Relaxed surfaces of CoGa2Ta3Sc9Nb9O48 (P1)

Miller indices refer to the conventional cell with roughly a = 6.9 Å, b = 11.3 Å, c = 10.8 Å, alpha = 90.1°, beta = 105.1°, gamma = 90.0°. A slab's termination, or an adsorbate's site, needn't be the most stable one. Unless it was free, the lattice is the bulk crystal's, which may come from another functional.

A (010) slab (1 Co, 2 Ga, 9 Nb, 48 O, 9 Sc and 3 Ta atoms, net moment 4 μB), relaxed in r2SCAN with the first 36 atoms held:
72
Lattice="6.9184 0 0 -2.8179 10.4637 0 0 0 25.0122" pbc="T T F"
O 4.135 2.53 8.979
O 1.375 2.724 8.986
O 0.832 6.016 8.982
O 5.074 6.261 8.996
O -2.37 9.438 9.007
O 1.844 9.686 9
Nb 0.939 0.824 9.405
Nb 4.57 4.416 9.413
Nb 1.374 7.844 9.426
Sc 4.423 0.886 10.211
Sc 1.092 4.358 10.218
Sc -2.101 7.85 10.261
O 2.387 0.497 10.56
O 6.441 1.257 10.582
O -0.928 3.988 10.58
O 3.13 4.747 10.569
O 2.776 7.475 10.595
O -0.074 8.224 10.564
O 4.195 2.239 11.917
O 1.326 2.999 11.92
O 0.911 5.74 11.889
O 4.971 6.474 11.917
O -2.269 9.222 11.916
O 1.792 9.964 11.888
Sc -0.699 2.616 12.306
Sc 2.935 6.089 12.282
Sc -0.233 9.607 12.258
Nb 2.761 2.614 13.087
Nb -0.499 6.158 13.076
Nb 3.2 9.549 13.072
O 2.341 0.735 13.516
O 6.472 0.954 13.512
O -0.943 4.281 13.513
O 3.181 4.492 13.522
O 2.715 7.714 13.488
O -0.008 7.99 13.479
O 4.245 2.456 6.178
O 1.247 2.796 6.177
O 1.109 5.975 6.271
O 4.804 6.275 6.277
O -2.122 9.449 6.287
O 1.598 9.731 6.287
Sc 6.203 2.63 6.739
Ga 2.957 6.095 6.812
Co -0.264 9.605 6.762
Ta 2.744 2.623 7.261
Ta -0.496 6.158 7.273
Ta 3.193 9.558 7.299
O 2.354 0.723 7.76
O 6.389 0.966 7.79
O -0.882 4.279 7.784
O 3.134 4.53 7.775
O 2.794 7.673 7.777
O -0.094 8.03 7.758
O 4.21 2.522 14.718
O 1.322 2.707 14.72
O 0.96 5.998 14.704
O 4.988 6.288 14.726
O -2.282 9.41 14.726
O 1.75 9.706 14.707
Nb 1.354 7.851 15.228
Nb 0.952 0.826 15.254
Nb 4.581 4.402 15.253
Sc 1.116 4.348 15.748
Ga -2.107 7.85 15.671
Sc 4.417 0.888 15.757
O 2.953 7.698 16.228
O -0.248 8 16.224
O 2.448 0.695 16.332
O 6.383 1.028 16.337
O -0.849 4.205 16.334
O 3.084 4.536 16.33

A (010) slab (1 Co, 2 Ga, 9 Nb, 48 O, 9 Sc and 3 Ta atoms, net moment 4 μB), relaxed in r2SCAN with the first 24 atoms held:
72
Lattice="6.9184 0 0 -2.8179 10.4637 0 0 0 25.0122" pbc="T T F"
O 4.245 2.456 6.177
O 1.247 2.796 6.176
O 1.109 5.975 6.27
O 4.804 6.275 6.276
O -2.122 9.449 6.286
O 1.598 9.731 6.286
Sc 6.203 2.63 6.738
Ga 2.957 6.095 6.811
Co -0.264 9.605 6.761
Ta 2.744 2.623 7.26
Ta -0.496 6.158 7.272
Ta 3.193 9.558 7.298
O 2.354 0.723 7.759
O 6.389 0.966 7.789
O -0.882 4.279 7.783
O 3.134 4.53 7.774
O 2.794 7.673 7.776
O -0.094 8.03 7.757
O 4.135 2.53 8.978
O 1.375 2.724 8.985
O 0.832 6.016 8.981
O 5.074 6.261 8.995
O -2.37 9.438 9.006
O 1.844 9.686 8.999
Nb 0.933 0.845 9.431
Nb 4.591 4.396 9.431
Nb 1.336 7.853 9.446
Sc 4.402 0.888 10.182
Sc 1.119 4.362 10.179
Sc 4.797 7.847 10.229
O 2.368 0.499 10.582
O 6.429 1.249 10.596
O -0.91 3.994 10.597
O 3.152 4.747 10.582
O 2.764 7.471 10.601
O -0.086 8.228 10.602
O 4.199 2.256 11.897
O 1.32 2.987 11.896
O 0.933 5.733 11.877
O 4.981 6.466 11.905
O -2.291 9.239 11.904
O 1.759 9.974 11.879
Sc -0.699 2.623 12.329
Sc 2.951 6.106 12.3
Sc -0.259 9.597 12.298
Nb 2.758 2.62 13.041
Nb -0.488 6.109 13.036
Nb 3.181 9.598 13.036
O 2.351 0.765 13.517
O 3.16 4.475 13.519
O 2.717 7.755 13.495
O -0.026 7.951 13.495
O 6.402 0.968 13.557
O -0.888 4.274 13.558
O 4.206 2.538 14.704
O 1.306 2.703 14.702
O 0.975 5.992 14.686
O 4.954 6.274 14.698
O -2.262 9.432 14.698
O 1.716 9.714 14.689
Nb 1.345 7.853 15.218
Nb 0.977 0.832 15.271
Nb 4.531 4.411 15.272
Ga -2.113 7.853 15.626
Sc 4.449 0.899 15.736
Sc 1.059 4.342 15.733
O 2.954 7.716 16.208
O -0.262 7.99 16.21
O 2.477 0.709 16.334
O 3.031 4.531 16.334
O 6.406 1.031 16.351
O -0.897 4.216 16.352

A (010) slab with H added as an adsorbate (1 Co, 2 Ga, 1 H, 9 Nb, 48 O, 9 Sc and 3 Ta atoms, net moment 3 μB), relaxed in r2SCAN with the first 24 atoms held:
73
Lattice="6.9184 0 0 -2.8179 10.4637 0 0 0 25.0122" pbc="T T F"
O 4.245 2.456 6.177
O 1.247 2.796 6.176
O 1.109 5.975 6.27
O 4.804 6.275 6.276
O -2.122 9.449 6.286
O 1.598 9.731 6.286
Sc 6.203 2.63 6.738
Ga 2.957 6.095 6.811
Co -0.264 9.605 6.761
Ta 2.744 2.623 7.26
Ta -0.496 6.158 7.272
Ta 3.193 9.558 7.298
O 2.354 0.723 7.759
O 6.389 0.966 7.789
O -0.882 4.279 7.783
O 3.134 4.53 7.774
O 2.794 7.673 7.776
O -0.094 8.03 7.757
O 4.135 2.53 8.978
O 1.375 2.724 8.985
O 0.832 6.016 8.981
O 5.074 6.261 8.995
O -2.37 9.438 9.006
O 1.844 9.686 8.999
Nb 0.984 0.819 9.331
Nb 4.592 4.396 9.382
Nb 1.289 7.875 9.362
Sc 4.432 0.882 10.106
Sc 1.135 4.368 10.109
Sc 4.758 7.847 10.176
O 2.383 0.516 10.598
O 6.442 1.258 10.559
O -0.892 4.01 10.565
O 3.161 4.718 10.598
O 2.733 7.468 10.602
O -0.101 8.227 10.612
O 4.191 2.306 11.863
O 1.327 2.958 11.945
O 0.917 5.722 11.862
O 4.948 6.475 11.901
O -2.275 9.23 11.909
O 1.782 9.995 11.873
Sc -0.699 2.627 12.154
Sc 2.926 6.065 12.222
Sc -0.244 9.633 12.214
Nb 2.794 2.621 13.033
Nb -0.499 6.151 12.981
Nb 3.171 9.492 12.982
O 6.472 0.969 13.496
O -0.905 4.287 13.475
O 2.718 7.707 13.476
O -0.038 7.988 13.481
O 2.57 0.765 13.647
O 2.927 4.474 13.678
O 4.321 2.582 14.627
O 0.914 6.054 14.69
O 5.021 6.257 14.707
O -2.365 9.419 14.719
O 1.741 9.671 14.659
O 1.4 2.567 14.908
Nb 0.54 0.875 15.192
Nb 1.286 7.856 15.203
Nb 4.886 4.364 15.288
Sc 3.99 0.871 15.456
Sc 1.565 4.416 15.559
Ga 4.733 7.817 15.608
O 6.012 1.031 16.245
O 2.897 7.651 16.186
O -0.338 8.123 16.222
O -0.508 4.214 16.256
O 2.178 0.382 16.421
O 3.389 4.495 16.404
H -0.588 9.877 16.599

A (010) slab with H added as an adsorbate (1 Co, 2 Ga, 1 H, 9 Nb, 48 O, 9 Sc and 3 Ta atoms, net moment 3 μB), relaxed in r2SCAN with the first 24 atoms held:
73
Lattice="6.9184 0 0 -2.8179 10.4637 0 0 0 25.0122" pbc="T T F"
O 2.448 0.695 6.181
O 6.383 1.028 6.176
O -0.849 4.205 6.179
O 3.084 4.536 6.183
O 2.953 7.698 6.285
O -0.248 8 6.289
Sc 4.417 0.888 6.756
Sc 1.116 4.348 6.765
Ga -2.107 7.85 6.842
Nb 0.952 0.826 7.259
Nb 4.581 4.402 7.26
Nb 1.354 7.851 7.285
O 4.21 2.522 7.796
O 1.322 2.707 7.793
O 0.96 5.998 7.809
O 4.988 6.288 7.787
O -2.282 9.41 7.788
O 1.75 9.706 7.806
O 2.341 0.735 8.997
O 6.472 0.954 9.001
O -0.943 4.281 9
O 3.181 4.492 8.991
O 2.715 7.714 9.026
O -0.008 7.99 9.034
Nb 2.772 2.612 9.442
Nb -0.49 6.136 9.473
Nb 3.189 9.568 9.473
Sc -0.689 2.61 10.2
Sc 2.961 6.099 10.227
Sc -0.265 9.606 10.246
O 4.201 2.253 10.606
O 1.338 2.983 10.597
O 0.93 5.725 10.623
O 4.99 6.479 10.617
O -2.299 9.214 10.619
O 1.773 9.969 10.632
O 2.386 0.522 11.942
O 6.442 1.27 11.949
O -0.888 3.977 11.946
O 3.166 4.716 11.933
O 2.757 7.464 11.907
O -0.105 8.212 11.91
Sc 4.421 0.91 12.332
Sc 1.144 4.319 12.294
Sc 4.78 7.845 12.329
Nb 0.964 0.862 13.12
Nb 4.593 4.357 13.09
Nb 1.337 7.915 13.057
O 0.881 5.969 13.531
O 5.075 6.203 13.524
O -2.345 9.487 13.505
O 1.826 9.699 13.501
O 4.185 2.522 13.596
O 1.356 2.752 13.579
O 2.816 7.669 14.645
O -0.082 7.985 14.692
O 2.349 0.764 14.765
O 6.422 0.964 14.78
O -0.917 4.288 14.837
O 3.17 4.514 14.761
Ta -0.327 6.128 15.117
Ta 2.716 2.597 15.314
Ta 3.22 9.552 15.26
Ga 2.954 6.111 15.588
Sc 6.171 2.588 15.841
Co -0.221 9.597 15.805
O 1.172 5.971 16.223
O 4.792 6.469 16.269
O -2.195 9.216 16.307
O 1.708 9.705 16.287
O 4.217 2.452 16.402
O 1.22 2.801 16.392
H 4.779 7.442 16.486

A (010) slab with H added as an adsorbate (1 Co, 2 Ga, 1 H, 9 Nb, 48 O, 9 Sc and 3 Ta atoms, net moment 3 μB), relaxed in r2SCAN with the first 24 atoms held:
73
Lattice="6.9184 0 0 -2.8179 10.4637 0 0 0 25.0122" pbc="T T F"
O 2.448 0.695 6.181
O 6.383 1.028 6.176
O -0.849 4.205 6.179
O 3.084 4.536 6.183
O 2.953 7.698 6.285
O -0.248 8 6.289
Sc 4.417 0.888 6.756
Sc 1.116 4.348 6.765
Ga -2.107 7.85 6.842
Nb 0.952 0.826 7.259
Nb 4.581 4.402 7.26
Nb 1.354 7.851 7.285
O 4.21 2.522 7.796
O 1.322 2.707 7.793
O 0.96 5.998 7.809
O 4.988 6.288 7.787
O -2.282 9.41 7.788
O 1.75 9.706 7.806
O 2.341 0.735 8.997
O 6.472 0.954 9.001
O -0.943 4.281 9
O 3.181 4.492 8.991
O 2.715 7.714 9.026
O -0.008 7.99 9.034
Nb 2.767 2.612 9.453
Nb -0.493 6.135 9.464
Nb 3.194 9.568 9.471
Sc -0.69 2.611 10.189
Sc 2.956 6.098 10.238
Sc -0.253 9.604 10.244
O 4.2 2.251 10.605
O 1.338 2.992 10.606
O 0.927 5.733 10.622
O 4.988 6.475 10.616
O -2.292 9.217 10.621
O 1.781 9.971 10.629
O 2.389 0.525 11.922
O 6.443 1.269 11.913
O -0.902 3.99 11.909
O 2.765 7.458 11.946
O -0.096 8.219 11.921
O 3.15 4.729 11.964
Sc 4.428 0.882 12.341
Sc 1.111 4.381 12.308
Sc 4.791 7.829 12.31
Nb 0.943 0.809 13.075
Nb 4.614 4.372 13.081
Nb 1.317 7.86 13.098
O 0.868 5.987 13.542
O 5.058 6.212 13.537
O -2.358 9.475 13.497
O 1.822 9.685 13.513
O 4.167 2.529 13.564
O 1.349 2.759 13.583
O 2.343 0.754 14.694
O 6.391 0.995 14.676
O -0.87 4.255 14.732
O -0.093 7.991 14.729
O 3.188 4.476 14.835
O 2.78 7.691 14.769
Ta 2.631 2.611 15.159
Ta -0.474 6.166 15.25
Ta 3.184 9.574 15.26
Sc -0.659 2.614 15.731
Ga 2.978 6.111 15.704
Co -0.298 9.606 15.801
O 4.826 6.259 16.249
O 4.247 2.149 16.345
O 1.128 5.95 16.251
O -2.228 9.462 16.293
O 1.669 9.94 16.3
O 1.248 2.768 16.365
H 4.295 1.157 16.503

A (010) slab with H added as an adsorbate (1 Co, 2 Ga, 1 H, 9 Nb, 48 O, 9 Sc and 3 Ta atoms, net moment 3 μB), relaxed in r2SCAN with the first 24 atoms held:
73
Lattice="6.9184 0 0 -2.8179 10.4637 0 0 0 25.0122" pbc="T T F"
O 2.448 0.695 6.181
O 6.383 1.028 6.176
O -0.849 4.205 6.179
O 3.084 4.536 6.183
O 2.953 7.698 6.285
O -0.248 8 6.289
Sc 4.417 0.888 6.756
Sc 1.116 4.348 6.765
Ga -2.107 7.85 6.842
Nb 0.952 0.826 7.259
Nb 4.581 4.402 7.26
Nb 1.354 7.851 7.285
O 4.21 2.522 7.796
O 1.322 2.707 7.793
O 0.96 5.998 7.809
O 4.988 6.288 7.787
O -2.282 9.41 7.788
O 1.75 9.706 7.806
O 2.341 0.735 8.997
O 6.472 0.954 9.001
O -0.943 4.281 9
O 3.181 4.492 8.991
O 2.715 7.714 9.026
O -0.008 7.99 9.034
Nb 2.769 2.612 9.454
Nb -0.492 6.133 9.472
Nb 3.187 9.57 9.462
Sc -0.685 2.611 10.196
Sc 2.955 6.091 10.225
Sc -0.259 9.608 10.248
O 4.201 2.246 10.609
O 1.34 2.992 10.6
O 0.927 5.732 10.623
O 4.988 6.485 10.615
O -2.295 9.221 10.612
O 1.776 9.963 10.628
O 2.388 0.513 11.949
O 6.44 1.258 11.927
O -0.893 3.989 11.91
O 3.165 4.721 11.916
O 2.755 7.466 11.927
O -0.11 8.224 11.952
Sc 4.43 0.857 12.335
Sc 1.133 4.361 12.33
Sc 4.769 7.881 12.285
Nb 0.947 0.851 13.11
Nb 4.59 4.309 13.062
Nb 1.334 7.864 13.09
O 1.362 2.74 13.543
O 0.837 6 13.53
O 5.043 6.237 13.533
O -2.35 9.476 13.517
O 1.81 9.68 13.526
O 4.157 2.509 13.564
O 6.374 0.997 14.716
O -0.899 4.245 14.712
O 3.123 4.516 14.68
O 2.77 7.67 14.733
O 2.309 0.786 14.792
O -0.057 7.96 14.834
Ta -0.629 6.186 15.116
Ta 2.687 2.617 15.266
Ta 3.201 9.576 15.288
Ga 3.003 6.093 15.586
Sc 6.126 2.6 15.786
Co -0.251 9.629 15.871
O 4.779 6.256 16.223
O 1.191 2.986 16.347
O 1.152 5.775 16.265
O -2.206 9.436 16.315
O 1.694 9.777 16.319
O 4.184 2.514 16.364
H 1.157 4.822 16.518

A (010) slab with H added as an adsorbate (1 Co, 2 Ga, 1 H, 9 Nb, 48 O, 9 Sc and 3 Ta atoms, net moment 3 μB), relaxed in r2SCAN with the first 24 atoms held:
73
Lattice="6.9184 0 0 -2.8179 10.4637 0 0 0 25.0122" pbc="T T F"
O 2.448 0.695 6.181
O 6.383 1.028 6.176
O -0.849 4.205 6.179
O 3.084 4.536 6.183
O 2.953 7.698 6.285
O -0.248 8 6.289
Sc 4.417 0.888 6.756
Sc 1.116 4.348 6.765
Ga -2.107 7.85 6.842
Nb 0.952 0.826 7.259
Nb 4.581 4.402 7.26
Nb 1.354 7.851 7.285
O 4.21 2.522 7.796
O 1.322 2.707 7.793
O 0.96 5.998 7.809
O 4.988 6.288 7.787
O -2.282 9.41 7.788
O 1.75 9.706 7.806
O 2.341 0.735 8.997
O 6.472 0.954 9.001
O -0.943 4.281 9
O 3.181 4.492 8.991
O 2.715 7.714 9.026
O -0.008 7.99 9.034
Nb 2.766 2.614 9.445
Nb -0.49 6.135 9.473
Nb 3.19 9.568 9.472
Sc -0.69 2.616 10.201
Sc 2.962 6.094 10.234
Sc -0.262 9.604 10.237
O 4.199 2.25 10.606
O 1.336 2.981 10.602
O 0.931 5.732 10.626
O 4.992 6.483 10.618
O -2.296 9.22 10.62
O 1.776 9.971 10.633
O 2.384 0.522 11.931
O -0.898 3.98 11.922
O 3.158 4.718 11.932
O 2.766 7.469 11.923
O -0.096 8.223 11.904
O 6.432 1.271 11.965
Sc 4.414 0.907 12.317
Sc 1.13 4.332 12.32
Sc 4.789 7.853 12.329
Nb 0.973 0.859 13.109
Nb 4.595 4.356 13.085
Nb 1.309 7.815 13.06
O 0.854 5.985 13.515
O 5.061 6.209 13.521
O -2.353 9.495 13.51
O 1.815 9.694 13.53
O 4.184 2.516 13.588
O 1.35 2.742 13.574
O 3.131 4.515 14.741
O 2.79 7.669 14.691
O -0.106 7.984 14.675
O 2.327 0.773 14.758
O 6.42 0.953 14.83
O -0.892 4.275 14.761
Ta -0.499 6.159 15.22
Ta 3.055 9.588 15.165
Ta 2.71 2.621 15.306
Ga 2.936 6.097 15.648
Co -0.25 9.596 15.733
Sc 6.171 2.637 15.833
O 1.101 5.983 16.225
O 4.79 6.382 16.24
O -2.233 9.188 16.319
O 1.64 9.751 16.285
O 4.217 2.473 16.389
O 1.219 2.81 16.392
H -2.2 8.234 16.553

A (010) slab with H added as an adsorbate (1 Co, 2 Ga, 1 H, 9 Nb, 48 O, 9 Sc and 3 Ta atoms, net moment 3 μB), relaxed in r2SCAN with the first 24 atoms held:
73
Lattice="6.9184 0 0 -2.8179 10.4637 0 0 0 25.0122" pbc="T T F"
O 2.448 0.695 6.181
O 6.383 1.028 6.176
O -0.849 4.205 6.179
O 3.084 4.536 6.183
O 2.953 7.698 6.285
O -0.248 8 6.289
Sc 4.417 0.888 6.756
Sc 1.116 4.348 6.765
Ga -2.107 7.85 6.842
Nb 0.952 0.826 7.259
Nb 4.581 4.402 7.26
Nb 1.354 7.851 7.285
O 4.21 2.522 7.796
O 1.322 2.707 7.793
O 0.96 5.998 7.809
O 4.988 6.288 7.787
O -2.282 9.41 7.788
O 1.75 9.706 7.806
O 2.341 0.735 8.997
O 6.472 0.954 9.001
O -0.943 4.281 9
O 3.181 4.492 8.991
O 2.715 7.714 9.026
O -0.008 7.99 9.034
Nb 2.767 2.614 9.453
Nb -0.489 6.134 9.466
Nb 3.192 9.57 9.471
Sc -0.694 2.615 10.197
Sc 2.956 6.094 10.239
Sc -0.258 9.607 10.236
O 4.197 2.244 10.607
O 1.335 2.985 10.606
O 0.928 5.734 10.625
O 4.989 6.477 10.614
O -2.295 9.215 10.621
O 1.777 9.964 10.631
O 2.381 0.513 11.925
O 6.437 1.256 11.93
O -0.896 3.983 11.91
O 3.157 4.722 11.939
O -0.092 8.216 11.909
O 2.776 7.454 11.962
Sc 4.419 0.873 12.345
Sc 1.122 4.369 12.326
Sc 4.801 7.828 12.296
Nb 0.967 0.902 13.086
Nb 4.607 4.369 13.079
Nb 1.309 7.86 13.087
O 0.875 5.991 13.537
O 5.062 6.215 13.53
O -2.341 9.468 13.529
O 1.828 9.676 13.524
O 4.179 2.52 13.561
O 1.366 2.741 13.561
O 2.382 0.761 14.699
O 6.42 0.984 14.72
O -0.844 4.252 14.717
O -0.069 7.977 14.721
O 3.177 4.486 14.77
O 2.787 7.691 14.81
Ta -0.465 6.14 15.244
Ta 3.342 9.528 15.167
Ta 2.791 2.584 15.275
Ga 2.986 6.072 15.699
Co -0.277 9.601 15.729
Sc -0.64 2.63 15.776
O 1.136 5.938 16.25
O 4.834 6.242 16.242
O -2.163 9.402 16.288
O 1.705 9.941 16.32
O 4.304 2.293 16.36
O 1.303 2.761 16.371
H 4.473 0.418 16.59

A (010) slab (1 Co, 2 Ga, 9 Nb, 48 O, 9 Sc and 3 Ta atoms, net moment 4 μB), relaxed in r2SCAN with the first 24 atoms held:
72
Lattice="6.9184 0 0 -2.8179 10.4637 0 0 0 25.0122" pbc="T T F"
O 2.448 0.695 6.181
O 6.383 1.028 6.176
O -0.849 4.205 6.179
O 3.084 4.536 6.183
O 2.953 7.698 6.285
O -0.248 8 6.289
Sc 4.417 0.888 6.756
Sc 1.116 4.348 6.765
Ga -2.107 7.85 6.842
Nb 0.952 0.826 7.259
Nb 4.581 4.402 7.26
Nb 1.354 7.851 7.285
O 4.21 2.522 7.796
O 1.322 2.707 7.793
O 0.96 5.998 7.809
O 4.988 6.288 7.787
O -2.282 9.41 7.788
O 1.75 9.706 7.806
O 2.341 0.735 8.997
O 6.472 0.954 9.001
O -0.943 4.281 9
O 3.181 4.492 8.991
O 2.715 7.714 9.026
O -0.008 7.99 9.034
Nb 2.764 2.614 9.452
Nb -0.487 6.134 9.472
Nb 3.191 9.569 9.471
Sc -0.692 2.618 10.193
Sc 2.959 6.091 10.231
Sc -0.259 9.605 10.237
O 4.196 2.248 10.607
O 1.337 2.987 10.609
O 0.928 5.729 10.631
O 4.992 6.479 10.616
O -2.293 9.218 10.619
O 1.775 9.968 10.63
O 2.378 0.512 11.937
O 6.43 1.258 11.92
O -0.896 3.979 11.919
O 3.156 4.723 11.937
O 2.775 7.465 11.918
O -0.091 8.226 11.916
Sc 4.411 0.885 12.335
Sc 1.125 4.354 12.344
Sc 4.8 7.844 12.312
Nb 0.939 0.868 13.079
Nb 4.6 4.363 13.081
Nb 1.338 7.854 13.06
O 0.859 6.017 13.53
O 5.07 6.214 13.524
O -2.373 9.483 13.509
O 1.85 9.682 13.513
O 4.171 2.519 13.572
O 1.358 2.714 13.568
O 2.379 0.729 14.748
O 6.384 0.974 14.731
O -0.854 4.259 14.727
O 3.13 4.506 14.737
O 2.818 7.675 14.715
O -0.11 8.023 14.718
Ta -0.497 6.147 15.234
Ta 3.213 9.556 15.207
Ta 2.757 2.613 15.292
Ga 2.958 6.092 15.669
Co -0.244 9.604 15.741
Sc -0.701 2.622 15.798
O 1.111 5.981 16.23
O 4.808 6.26 16.229
O -2.107 9.444 16.218
O 1.599 9.716 16.215
O 4.258 2.454 16.37
O 1.261 2.779 16.373
